Relaxed crystal structures

VOCl2 (C2/c), relaxed in r2SCAN+U+rVV10:
{"group": "C2/c", "cell": {"a": 12.212, "b": 3.728, "c": 6.822, "beta": 106.22}, "sites": [["V", "4e", 0, 0.0767, 0.25], ["O", "4e", 0, 0.5114, 0.25], ["Cl", "8f", 0.1399, -0.0001, 0.07]]}

VTcCl6 (P2/m), relaxed in r2SCAN+U+rVV10:
{"group": "P2/m", "cell": {"a": 5.895, "b": 10.564, "c": 5.583, "beta": 90.72}, "sites": [["V", "2i", 0, 0.1684, 0], ["Tc", "2l", 0.5, 0.3269, 0.5], ["Cl", "2m", 0.1725, 0, 0.2268], ["Cl", "4o", 0.1768, 0.3372, 0.2447], ["Cl", "4o", 0.6665, 0.1724, 0.2638], ["Cl", "2n", 0.6629, 0.5, 0.2745]]}

NbV2Cl7 (C2/m), relaxed in r2SCAN+U+rVV10:
{"group": "C2/m", "cell": {"a": 6.14, "b": 24.95, "c": 6.287, "beta": 109.51}, "sites": [["Nb", "4g", 0, 0.1354, 0], ["V", "4g", 0, 0.2876, 0], ["V", "4g", 0, 0.4329, 0], ["Cl", "4i", 0.7423, 0, 0.2408], ["Cl", "8j", 0.7413, 0.1418, 0.2428], ["Cl", "8j", 0.7422, 0.2856, 0.2347], ["Cl", "8j", 0.7539, 0.4269, 0.2475]]}

VWCl5 (C2/m), relaxed in r2SCAN+U+rVV10:
{"group": "C2/m", "cell": {"a": 6.143, "b": 17.921, "c": 5.835, "beta": 90.44}, "sites": [["W", "4g", 0, 0.4032, 0], ["V", "4g", 0, 0.1954, 0], ["Cl", "4i", 0.6637, 0, 0.244], ["Cl", "8j", 0.663, 0.1996, 0.2373], ["Cl", "8j", 0.6754, 0.3982, 0.2429]]}

V2WCl7 (C2/m), relaxed in r2SCAN+U+rVV10:
{"group": "C2/m", "cell": {"a": 6.08, "b": 24.746, "c": 5.99, "beta": 90.87}, "sites": [["V", "4g", 0, 0.0698, 0], ["V", "4g", 0.5, 0.1427, 0], ["W", "4h", 0.5, 0.1409, 0.5], ["Cl", "4i", 0.1621, 0, 0.232], ["Cl", "8j", 0.1726, 0.144, 0.2427], ["Cl", "8j", 0.6595, 0.0711, 0.2466], ["Cl", "8j", 0.6583, 0.2085, 0.2579]]}

NbV2Cl6 (P-31c), relaxed in r2SCAN+U+rVV10:
{"group": "P-31c", "cell": {"a": 6.17, "c": 11.833}, "sites": [["Nb", "2c", "1/3", "2/3", 0.25], ["V", "4f", "1/3", "2/3", -0.0058], ["Cl", "12i", 0.3254, -0.0084, 0.1183]]}

V3Cl5F (P-1), relaxed in r2SCAN+U+rVV10:
{"group": "P-1", "cell": {"a": 6.095, "b": 5.992, "c": 11.552, "alpha": 85.68, "beta": 91.23, "gamma": 120.86}, "sites": [["V", "2i", 0.3394, 0.6838, 0.2408], ["V", "2i", 0.3504, 0.6873, -0.0162], ["V", "2i", 0.331, 0.6666, 0.5095], ["F", "2i", 0.3746, 0.9537, 0.1018], ["Cl", "2i", 0.0219, 0.3363, 0.1213], ["Cl", "2i", 0.6678, 0.6721, 0.1198], ["Cl", "2i", 0.0229, 0.6936, 0.3704], ["Cl", "2i", 0.6614, 1.0041, 0.3703], ["Cl", "2i", 0.3199, 0.3451, 0.3827]]}
